Relaxed structures: I-4 ZnAl2Te4(100) on F-43m GaSb(100)

1 cell of ZnAl2Te4(100) on 4 of GaSb(100), with [010] along [001]; the film is strained by +3.2% and +1.7% in the plane and −2.4% along its normal. The learned potential PET-MAD placed the film on the substrate, for up to three pairs of terminations. DFT then relaxed up to 6 Å on each side of the interface, with the rest of the substrate held and the rest of the film rigid, and the same atoms of each slab alone.

The interface (12 Al, 32 Ga, 32 Sb, 24 Te and 6 Zn atoms), relaxed in r2SCAN+rVV10:
106
Lattice="4.3202 4.3202 0 -8.6404 8.6404 0 0 0 56" pbc="T T F"
Sb 2.071 4.321 6.606
Sb -2.249 8.641 6.606
Ga 2.164 2.728 8.591
Ga 2.168 5.904 8.594
Ga -2.156 7.048 8.591
Ga -2.153 10.225 8.594
Sb 0.003 2.159 10.014
Sb -4.317 6.479 10.014
Sb 0.004 6.491 10.011
Sb -4.316 10.811 10.011
Ga -4.298 4.324 11.566
Ga -0.023 4.326 11.555
Ga -8.618 8.645 11.566
Ga -4.343 8.646 11.555
Sb -2.16 4.32 13.095
Sb 2.16 4.32 13.095
Sb -6.48 8.64 13.095
Sb -2.16 8.64 13.095
Ga -2.16 2.16 14.622
Ga 2.16 2.16 14.622
Ga -6.48 6.48 14.622
Ga -2.16 6.48 14.622
Sb 0 2.16 16.15
Sb -4.32 6.48 16.15
Sb 0 6.48 16.15
Sb -4.32 10.8 16.15
Ga 0 0 17.677
Ga -4.32 4.32 17.677
Ga 0 4.32 17.677
Ga -4.32 8.64 17.677
Sb -2.16 4.32 19.204
Sb 2.16 4.32 19.204
Sb -6.48 8.64 19.204
Sb -2.16 8.64 19.204
Ga -2.16 2.16 20.732
Ga 2.16 2.16 20.732
Ga -6.48 6.48 20.732
Ga -2.16 6.48 20.732
Sb 0 2.16 22.259
Sb -4.32 6.48 22.259
Sb 0 6.48 22.259
Sb -4.32 10.8 22.259
Ga 0 0 23.787
Ga -4.32 4.32 23.787
Ga 0 4.32 23.787
Ga -4.32 8.64 23.787
Sb -2.16 4.32 25.314
Sb 2.16 4.32 25.314
Sb -6.48 8.64 25.314
Sb -2.16 8.64 25.314
Ga -2.129 2.17 26.796
Ga 2.168 2.191 26.758
Ga -2.156 10.74 26.865
Ga -2.122 6.484 26.966
Sb 0.051 2.188 28.277
Sb -4.398 10.688 28.305
Sb 0.168 6.481 28.438
Sb -4.445 6.478 28.6
Ga -8.103 8.586 29.553
Ga -5.612 8.674 29.597
Ga 0.192 4.258 29.911
Ga -3.69 4.036 30.273
Sb -1.739 9.402 30.758
Te 2.857 4.413 31.424
Sb -1.603 4.692 31.725
Te -4.745 8.839 32.043
Zn -1.332 2.411 32.943
Al -5.63 6.514 33.034
Al -5.518 11.08 33.19
Te 0.746 6.513 34.447
Te 0.876 2.172 34.536
Te -3.392 6.461 34.492
Te -3.354 11.121 34.733
Al -3.458 4.323 36.015
Al 0.838 4.38 35.997
Zn -3.451 8.708 35.989
Te 3.1 4.365 37.383
Te -5.726 8.694 37.396
Te -1.307 4.48 37.538
Te -1.285 8.614 37.558
Zn -1.292 2.212 38.936
Al -5.632 6.546 38.935
Al -5.625 10.855 38.929
Te -3.38 6.526 40.315
Te 0.755 6.534 40.328
Te 0.875 2.134 40.49
Te -3.467 10.96 40.47
Al -3.465 4.375 41.861
Al 0.849 4.386 41.867
Zn -3.452 8.692 41.867
Te 3.1 4.365 43.247
Te -5.726 8.694 43.259
Te -1.307 4.48 43.402
Te -1.285 8.614 43.422
Zn -1.264 2.187 44.788
Al -5.645 6.56 44.797
Al -5.602 10.854 44.792
Te -3.402 6.422 46.14
Te 0.79 6.64 46.142
Te 0.901 2.124 46.404
Te -3.464 10.942 46.369
Al 0.202 4.451 47.336
Zn -2.785 8.599 47.413
Al -3.539 4.394 47.911
Te -1.342 4.334 49.31
Te -1.267 8.726 49.41

The strained slab of I-4 ZnAl2Te4(100) alone (12 Al, 24 Te and 6 Zn atoms), relaxed in r2SCAN+rVV10:
42
Lattice="4.3202 4.3202 0 -8.6404 8.6404 0 0 0 32" pbc="T T F"
Te 2.964 4.326 6.99
Te -5.572 8.706 7.096
Al -5.642 10.914 8.473
Zn -1.184 1.524 8.978
Al -5.713 7.166 9.062
Te -3.376 6.462 9.991
Te 0.774 6.519 10.021
Te -3.573 10.883 10.249
Te 0.982 2.139 10.261
Al -3.459 4.33 11.597
Al 0.834 4.381 11.598
Zn -3.424 8.624 11.614
Te 3.102 4.344 12.98
Te -5.723 8.673 12.993
Te -1.304 4.459 13.135
Te -1.283 8.593 13.155
Zn -1.29 2.191 14.533
Al -5.629 6.525 14.532
Al -5.622 10.834 14.526
Te -3.378 6.504 15.912
Te 0.757 6.513 15.925
Te 0.877 2.113 16.087
Te -3.465 10.939 16.067
Al -3.462 4.354 17.458
Al 0.851 4.365 17.464
Zn -3.45 8.671 17.465
Te 3.102 4.344 18.844
Te -5.723 8.673 18.856
Te -1.304 4.459 18.999
Te -1.283 8.593 19.019
Zn -1.261 2.166 20.385
Al -5.642 6.539 20.395
Al -5.6 10.833 20.389
Te -3.399 6.401 21.738
Te 0.792 6.619 21.739
Te 0.903 2.103 22.001
Te -3.462 10.921 21.967
Al 0.205 4.43 22.933
Zn -2.783 8.578 23.011
Al -3.536 4.372 23.508
Te -1.339 4.313 24.907
Te -1.264 8.704 25.007

The interface (12 Al, 32 Ga, 32 Sb, 24 Te and 6 Zn atoms), relaxed in r2SCAN+rVV10:
106
Lattice="4.3202 4.3202 0 -8.6404 8.6404 0 0 0 56" pbc="T T F"
Ga -4.312 4.32 7.134
Ga -8.632 8.64 7.134
Sb -1.821 4.32 7.25
Sb -6.141 8.64 7.25
Sb 1.836 4.323 7.254
Sb -2.484 8.643 7.254
Ga -2.161 2.16 8.859
Ga 2.159 2.159 8.857
Ga -6.481 6.48 8.859
Ga -2.162 6.48 8.857
Sb 0 2.151 10.431
Sb -4.32 6.472 10.431
Sb -0.001 6.491 10.43
Sb -4.321 10.811 10.43
Ga 0 0 11.95
Ga -4.32 4.32 11.95
Ga 0 4.32 11.95
Ga -4.32 8.64 11.95
Sb -2.16 4.32 13.477
Sb 2.16 4.32 13.477
Sb -6.48 8.64 13.477
Sb -2.16 8.64 13.477
Ga -2.16 2.16 15.005
Ga 2.16 2.16 15.005
Ga -6.48 6.48 15.005
Ga -2.16 6.48 15.005
Sb 0 2.16 16.532
Sb -4.32 6.48 16.532
Sb 0 6.48 16.532
Sb -4.32 10.8 16.532
Ga 0 0 18.059
Ga -4.32 4.32 18.059
Ga 0 4.32 18.059
Ga -4.32 8.64 18.059
Sb -2.16 4.32 19.587
Sb 2.16 4.32 19.587
Sb -6.48 8.64 19.587
Sb -2.16 8.64 19.587
Ga -2.16 2.16 21.114
Ga 2.16 2.16 21.114
Ga -6.48 6.48 21.114
Ga -2.16 6.48 21.114
Sb 0 2.16 22.642
Sb -4.32 6.48 22.642
Sb 0 6.48 22.642
Sb -4.32 10.8 22.642
Ga 0 0 24.169
Ga -4.32 4.32 24.169
Ga 0 4.32 24.169
Ga -4.32 8.64 24.169
Sb -2.124 4.308 25.639
Sb -2.181 8.652 25.63
Sb 2.165 4.327 25.723
Sb -6.497 8.669 25.759
Ga -2.121 6.484 27.131
Ga -2.036 2.201 27.241
Ga -2.208 10.741 27.238
Ga 2.082 2.222 27.373
Sb -4.243 5.923 28.588
Sb 0.056 6.843 28.643
Sb -4.337 10.749 28.834
Sb -0.087 2.347 29.039
Ga -4.265 8.302 29.784
Ga -0.826 4.717 30.092
Te -6.51 8.24 31.234
Te -1.984 8.296 31.187
Al -1.794 5.844 32.247
Al -1.803 10.415 32.666
Zn -6.04 9.919 33.096
Te 0.417 6.015 33.808
Te 0.182 1.83 33.92
Te -3.849 6.021 33.977
Te -3.865 10.358 34.333
Zn 0.309 8.147 35.432
Al 0.3 3.978 35.472
Al -4.041 12.674 35.522
Te -6.091 8.243 36.858
Te -1.956 8.251 36.87
Te -1.836 3.851 37.033
Te 2.463 4.037 37.013
Al -1.862 6.103 38.41
Zn -6.163 10.41 38.41
Al -1.855 10.412 38.404
Te 0.204 1.771 39.802
Te 0.389 6.083 39.789
Te -4.018 6.197 39.944
Te -3.996 10.332 39.965
Al 0.305 3.932 41.335
Zn 0.317 8.25 41.342
Al -4.022 12.584 41.341
Te -6.091 8.243 42.721
Te -1.956 8.251 42.734
Te -1.836 3.851 42.896
Te 2.463 4.037 42.876
Al -1.875 6.117 44.272
Zn -6.135 10.385 44.262
Al -1.833 10.412 44.267
Te 0.239 1.877 45.616
Te 0.368 5.98 45.615
Te -4.015 6.179 45.844
Te -3.97 10.322 45.878
Al 3.972 4.008 46.81
Zn -3.336 3.836 46.888
Al 0.231 3.951 47.386
Te 2.428 3.892 48.785
Te -1.817 3.963 48.884
